Relaxed point defects in GeSiO4 (P3121)

Each is one defect in a periodic cell, named by the atoms that it adds and removes. Nearby atoms may have rearranged, and its site needn't be the most stable one. Unless it was free, the lattice is the bulk crystal's, which may come from another functional.

Cr in place of one Ge atom (CrGe11O48Si12, charge +2), loosely relaxed in r2SCAN:
72
Lattice="9.8997 0 0 4.9498 8.5734 0 0 0 11.0591" pbc="T T T"
Ge 13.675 6.645 0.001
O 2.934 2.517 0.587
O 7.932 2.539 0.58
O 5.415 6.876 0.617
O 10.419 6.873 0.576
O 5.349 1.751 1.349
O 7.857 6.045 1.307
O 10.304 1.7 1.352
O 12.774 6.026 1.372
Si 6.326 6.192 1.736
Si 8.759 1.903 1.822
Si 3.859 2.099 1.814
Si 11.237 6.253 1.838
O 8.186 0.475 2.329
O 10.649 4.805 2.285
O 5.793 4.863 2.437
O 3.261 0.628 2.494
O 6.328 7.384 3.019
O 8.686 2.909 3.103
O 3.717 3.079 3.077
O 11.106 7.264 3.109
Ge 9.685 4.234 3.619
Ge 7.17 0 3.685
Cr 7.254 8.571 3.685
Ge 4.734 4.341 3.75
O 1.374 1.185 4.348
O 6.154 1.309 4.259
O 8.668 5.497 4.292
O 3.733 5.666 4.264
O 10.746 3.709 4.93
O 8.208 7.947 4.882
O 13.132 8.1 5.047
O 5.698 3.769 5.084
Si 6.287 2.321 5.53
Si 13.708 6.67 5.546
Si 1.377 2.377 5.628
Si 8.809 6.475 5.558
O 7.826 2.543 5.993
O 10.298 6.825 6.023
O 5.355 6.87 6.013
O 2.91 2.52 6.056
O 10.368 1.694 6.749
O 5.471 1.701 6.793
O 12.883 6.034 6.789
O 7.884 6.05 6.782
Ge 3.869 1.939 7.438
Ge 8.728 1.927 7.365
Ge 6.247 6.243 7.397
Ge 11.26 6.239 7.398
O 3.187 0.41 7.943
O 8.123 0.4 7.949
O 10.609 4.694 7.904
O 5.661 4.708 7.978
O 8.724 3.055 8.706
O 11.175 7.348 8.748
O 6.242 7.352 8.747
O 3.781 3.066 8.772
Si 2.249 0 9.213
Si 7.185 0.002 9.216
Si 4.727 4.299 9.246
Si 9.679 4.275 9.18
O 1.291 1.222 9.677
O 6.222 1.227 9.683
O 3.769 5.519 9.717
O 8.732 5.508 9.655
O 10.611 3.865 10.45
O 5.655 3.881 10.524
O 8.134 8.163 10.486
O 13.072 8.175 10.483
Ge 6.309 2.338 11.032
Ge 11.197 2.329 11.03
Ge 8.818 6.634 10.99

Cr in place of one Ge atom (CrGe11O48Si12, atomic moments summing to 1.8 μB), loosely relaxed in r2SCAN:
72
Lattice="9.8997 0 0 4.9498 8.5734 0 0 0 11.0591" pbc="T T T"
O 2.981 2.557 0.578
O 7.931 2.555 0.586
O 5.452 6.833 0.575
O 10.402 6.843 0.589
O 5.354 1.74 1.348
O 10.301 1.734 1.345
O 7.824 6.005 1.336
O 12.773 6.019 1.346
Si 3.825 1.967 1.835
Si 8.773 1.954 1.84
Si 6.294 6.229 1.826
Si 11.245 6.243 1.842
O 3.252 0.533 2.338
O 8.2 0.52 2.334
O 5.727 4.797 2.329
O 10.674 4.808 2.336
O 3.72 2.997 3.087
O 8.676 2.981 3.096
O 6.194 7.264 3.079
O 11.151 7.271 3.096
Ge 7.206 0.001 3.686
Ge 4.731 4.29 3.684
Ge 9.68 4.285 3.685
Cr 7.204 8.57 3.686
O 1.245 1.309 4.284
O 6.198 1.303 4.272
O 3.727 5.596 4.27
O 8.671 5.581 4.28
O 5.721 3.768 5.037
O 10.673 3.776 5.043
O 8.191 8.039 5.046
O 13.149 8.057 5.04
Si 6.294 2.331 5.527
Si 11.243 2.341 5.539
Si 3.824 6.621 5.528
Si 8.774 6.605 5.538
O 2.873 2.564 6.029
O 7.823 2.552 6.019
O 5.354 6.836 6.019
O 10.304 6.835 6.021
O 5.452 1.73 6.78
O 10.401 1.735 6.788
O 7.933 6.007 6.793
O 12.883 6.017 6.781
Ge 3.823 1.952 7.373
Ge 8.768 1.953 7.372
Ge 6.299 6.236 7.371
Ge 11.253 6.236 7.372
O 3.2 0.428 7.961
O 8.147 0.429 7.961
O 5.672 4.714 7.96
O 10.628 4.713 7.96
O 3.779 3.07 8.726
O 8.726 3.075 8.721
O 6.253 7.359 8.72
O 11.203 7.359 8.722
Si 2.257 0 9.214
Si 7.206 0.001 9.215
Si 4.732 4.287 9.215
Si 9.684 4.287 9.212
O 1.3 1.214 9.704
O 6.25 1.215 9.705
O 3.771 5.499 9.702
O 8.729 5.503 9.699
O 5.673 3.862 10.47
O 10.622 3.859 10.468
O 8.145 8.145 10.471
O 13.095 8.145 10.47
Ge 1.348 2.335 11.055
Ge 6.301 2.338 11.055
Ge 8.773 6.62 11.053
Ge 13.718 6.619 11.053

Cr in place of one Ge atom (CrGe11O48Si12, charge -2, atomic moments summing to 2.1 μB), loosely relaxed in r2SCAN:
72
Lattice="9.8997 0 0 4.9498 8.5734 0 0 0 11.0591" pbc="T T T"
Ge 1.372 2.347 0.009
Ge 6.288 2.313 0.031
Ge 8.761 6.613 0.014
O 5.503 6.695 0.501
O 3.012 2.55 0.588
O 7.917 2.578 0.628
O 10.403 6.85 0.596
O 5.339 1.625 1.34
O 7.835 5.822 1.279
O 12.781 6.002 1.332
O 10.304 1.785 1.367
Si 3.792 1.827 1.843
Si 6.302 6.063 1.787
Si 11.256 6.236 1.837
Si 8.784 2.008 1.881
O 3.159 0.419 2.244
O 5.697 4.604 2.217
O 10.686 4.808 2.35
O 8.24 0.552 2.353
O 6.183 7.027 3.036
O 3.733 2.853 3.118
O 8.674 3.039 3.134
O 11.178 7.266 3.091
Ge 4.731 4.193 3.637
Ge 9.68 4.357 3.734
Cr 7.005 8.56 3.684
Ge 12.189 8.563 3.685
O 3.72 5.509 4.234
O 6.234 1.291 4.285
O 1.232 1.521 4.325
O 8.682 5.696 4.259
O 5.745 3.752 5.02
O 13.202 8.003 5.01
O 10.654 3.945 5.148
O 8.107 8.132 5.129
Si 6.316 2.325 5.534
Si 3.84 6.546 5.482
Si 8.747 6.726 5.53
Si 11.26 2.485 5.574
O 7.842 2.562 6.034
O 5.366 6.755 5.982
O 10.296 6.928 6.024
O 2.897 2.72 6.074
O 12.877 5.987 6.742
O 5.466 1.716 6.779
O 7.972 6.006 6.791
O 10.465 1.857 6.864
Ge 11.246 6.248 7.339
Ge 3.819 1.944 7.352
Ge 8.804 1.985 7.398
Ge 6.327 6.213 7.354
O 3.191 0.427 7.969
O 8.195 0.434 7.962
O 5.706 4.686 7.967
O 10.649 4.718 7.957
O 6.223 7.367 8.69
O 11.255 7.351 8.72
O 3.815 3.02 8.75
O 8.723 3.1 8.764
Si 4.75 4.255 9.212
Si 9.707 4.31 9.216
Si 7.186 8.569 9.211
Si 12.201 8.57 9.214
O 1.278 1.206 9.721
O 6.3 1.212 9.708
O 3.761 5.462 9.665
O 8.77 5.548 9.667
O 5.681 3.841 10.476
O 10.653 3.881 10.469
O 8.119 8.128 10.467
O 13.145 8.132 10.466
Ge 3.843 6.578 11.029

Cr in place of one Ge atom (CrGe11O48Si12, charge -1, atomic moments summing to 2.7 μB), loosely relaxed in r2SCAN:
72
Lattice="9.8997 0 0 4.9498 8.5734 0 0 0 11.0591" pbc="T T T"
Ge 1.368 2.346 0.011
Ge 6.293 2.325 0.026
Ge 8.755 6.615 0.014
O 5.487 6.702 0.499
O 3.001 2.563 0.584
O 7.916 2.582 0.627
O 10.391 6.842 0.595
O 5.339 1.666 1.336
O 7.822 5.848 1.276
O 12.772 6.014 1.327
O 10.3 1.794 1.364
Si 3.792 1.847 1.836
Si 6.292 6.089 1.789
Si 11.251 6.247 1.838
Si 8.784 2.02 1.882
O 3.172 0.434 2.234
O 5.692 4.63 2.226
O 8.235 0.572 2.363
O 10.689 4.824 2.366
O 6.176 7.063 3.028
O 3.729 2.874 3.111
O 8.681 3.058 3.128
O 11.181 7.287 3.079
Ge 4.729 4.205 3.633
Cr 2.077 0.002 3.683
Ge 7.239 0.001 3.685
Ge 9.678 4.369 3.736
O 3.729 5.517 4.238
O 6.23 1.289 4.288
O 1.22 1.512 4.339
O 8.677 5.7 4.257
O 5.737 3.752 5.008
O 13.181 8.004 5.012
O 10.639 3.944 5.146
O 8.117 8.139 5.135
Si 6.3 2.327 5.531
Si 3.831 6.553 5.486
Si 8.738 6.726 5.532
Si 11.24 2.484 5.579
O 7.822 2.557 6.042
O 5.348 6.775 6.002
O 10.286 6.907 6.032
O 2.871 2.722 6.091
O 12.863 5.988 6.739
O 5.441 1.729 6.773
O 7.95 6.008 6.785
O 10.437 1.869 6.869
Ge 11.242 6.248 7.341
Ge 3.806 1.957 7.355
Ge 8.784 1.995 7.4
Ge 6.316 6.227 7.356
O 3.182 0.444 7.969
O 8.186 0.453 7.97
O 5.687 4.707 7.961
O 10.646 4.729 7.968
O 3.816 3.028 8.748
O 6.231 7.372 8.69
O 11.249 7.362 8.704
O 8.706 3.115 8.75
Si 2.24 0 9.213
Si 7.244 0 9.215
Si 4.749 4.262 9.211
Si 9.698 4.312 9.217
O 1.28 1.201 9.735
O 6.296 1.209 9.723
O 3.755 5.457 9.678
O 8.764 5.545 9.679
O 5.695 3.844 10.461
O 10.638 3.866 10.466
O 8.129 8.127 10.459
O 13.135 8.12 10.461
Ge 3.835 6.577 11.029

Cr in place of one Ge atom (CrGe26O108Si27, charge +1, atomic moments summing to 0.9 μB), relaxed in r2SCAN:
162
Lattice="7.4248 -4.2867 -11.0591 0 8.5734 -11.0591 7.4248 4.2867 11.0591" pbc="T T T"
O 8.726 5.56 -17.855
O 5.736 3.777 -17.088
Si 6.294 2.34 -16.587
O 7.83 2.566 -16.099
O 7.91 5.976 -15.379
Ge 6.284 6.229 -14.751
Ge 8.755 1.954 -14.738
Ge 11.277 6.235 -14.722
O 8.138 0.428 -14.159
O 5.682 4.702 -14.16
O 10.627 4.709 -14.172
O 8.728 3.078 -13.396
O 6.268 7.349 -13.404
O 11.211 7.365 -13.388
Si 7.194 0.001 -12.904
Si 4.74 4.274 -12.905
Si 9.692 4.286 -12.905
O 6.247 1.22 -12.417
O 3.785 5.496 -12.419
O 8.742 5.507 -12.422
O 10.634 3.861 -11.654
O 8.158 8.142 -11.65
O 8.135 -0.427 -11.647
O 5.678 3.859 -11.647
O 3.199 8.152 -11.633
O 13.103 8.159 -11.642
Ge 8.753 -1.953 -11.069
Ge 6.304 2.335 -11.06
Ge 3.849 6.626 -11.084
Ge 8.783 6.621 -11.062
Ge 13.708 6.632 -11.052
O 7.935 2.556 -10.476
O 10.414 6.839 -10.471
O 5.465 6.854 -10.471
O 7.829 -2.566 -9.707
O 5.359 1.723 -9.712
O 10.309 1.733 -9.714
O 7.832 6.023 -9.712
O 12.776 6.019 -9.701
O 2.888 6.051 -9.715
Si 6.295 -2.339 -9.217
Si 3.826 1.938 -9.228
Si 8.78 1.962 -9.222
Si 1.36 6.22 -9.248
Si 6.306 6.246 -9.217
Si 11.244 6.239 -9.21
O 8.213 0.52 -8.731
O 5.727 4.811 -8.733
O 10.675 4.805 -8.718
O 8.199 9.094 -8.725
O 13.162 9.084 -8.713
O 3.213 9.171 -8.651
O 6.219 -1.32 -7.953
O 3.731 2.967 -7.972
O 8.676 2.983 -7.963
O 6.191 7.279 -7.966
O 11.145 7.27 -7.957
O 1.303 7.3 -7.947
Ge 7.204 0.008 -7.396
Ge 4.752 4.253 -7.39
Ge 9.678 4.287 -7.368
Cr 2.26 8.574 -7.372
Ge 7.211 8.574 -7.373
Ge 12.147 8.574 -7.372
O 6.204 1.295 -6.778
O 11.153 1.321 -6.774
O 3.725 5.546 -6.786
O 8.67 5.593 -6.787
O 13.643 5.608 -6.792
O 6.191 9.87 -6.782
O 11.144 9.879 -6.788
O 8.227 -0.54 -6.065
O 3.214 7.977 -6.092
O 3.249 -0.517 -6.026
O 0.785 3.768 -6.01
O 5.737 3.758 -6.025
O 10.673 3.779 -6.012
O 8.197 8.054 -6.019
Si 3.82 -1.951 -5.535
Si 8.785 -1.932 -5.495
Si 1.356 2.326 -5.524
Si 6.308 2.324 -5.521
Si 11.25 2.348 -5.517
Si 3.842 6.539 -5.522
Si 8.776 6.619 -5.532
O 10.315 -1.767 -5.033
O 5.352 -1.733 -5.043
O 7.837 2.54 -5.035
O 2.885 2.552 -5.034
O 12.783 2.561 -5.035
O 5.346 6.839 -5.034
O 10.304 6.84 -5.038
O 5.464 1.727 -4.27
O 10.414 1.731 -4.267
O 2.964 6.022 -4.276
O 7.935 6.021 -4.275
O 12.883 6.021 -4.278
O 5.468 10.291 -4.275
O 10.415 10.306 -4.274
Ge 3.832 1.948 -3.685
Ge 8.784 1.952 -3.678
Ge 13.73 1.951 -3.687
Ge 6.314 6.245 -3.674
Ge 11.248 6.233 -3.687
Ge 8.784 10.526 -3.685
O 3.211 0.425 -3.093
O 8.161 0.419 -3.105
O 13.106 0.428 -3.097
O 5.672 4.725 -3.101
O 10.629 4.71 -3.098
O 8.161 9.006 -3.093
O 3.782 3.072 -2.337
O 8.728 3.073 -2.329
O 13.672 3.068 -2.333
O 6.258 7.378 -2.337
O 11.202 7.355 -2.337
O 8.741 11.641 -2.327
Si 2.266 0.002 -1.843
Si 7.222 -0.009 -1.848
Si 12.165 0.014 -1.84
Si 4.736 4.286 -1.844
Si 9.688 4.287 -1.842
Si 7.223 8.583 -1.837
O 1.303 1.211 -1.354
O 6.256 1.197 -1.35
O 11.203 1.22 -1.35
O 3.781 5.501 -1.353
O 8.728 5.502 -1.356
O 6.269 9.8 -1.341
O 5.67 3.848 -0.586
O 10.628 3.864 -0.586
O 8.16 8.155 -0.578
Ge 6.312 2.329 -0.012
Ge 11.249 2.34 0.001
Ge 3.831 6.623 -0.004
Ge 8.783 6.621 -0.006
O 2.961 2.551 0.589
O 7.933 2.552 0.589
O 12.883 2.553 0.592
O 5.462 6.845 0.584
O 10.414 6.841 0.582
O 7.908 11.173 0.637
O 5.343 1.734 1.347
O 7.836 6.031 1.349
O 10.304 1.733 1.352
Si 3.84 2.036 1.835
Si 8.776 1.956 1.846
Si 6.306 6.249 1.836
O 5.737 4.815 2.342
O 10.675 4.794 2.329
O 8.228 9.114 2.382
O 3.723 3.03 3.099
O 8.67 2.984 3.099
O 6.203 7.28 3.091
Ge 4.75 4.321 3.705
Ge 9.678 4.288 3.683
Ge 7.202 8.566 3.712
O 8.675 5.593 4.275
O 5.725 3.763 5.049
Si 6.307 2.328 5.53
O 7.833 2.55 6.023
O 7.937 6.016 6.789
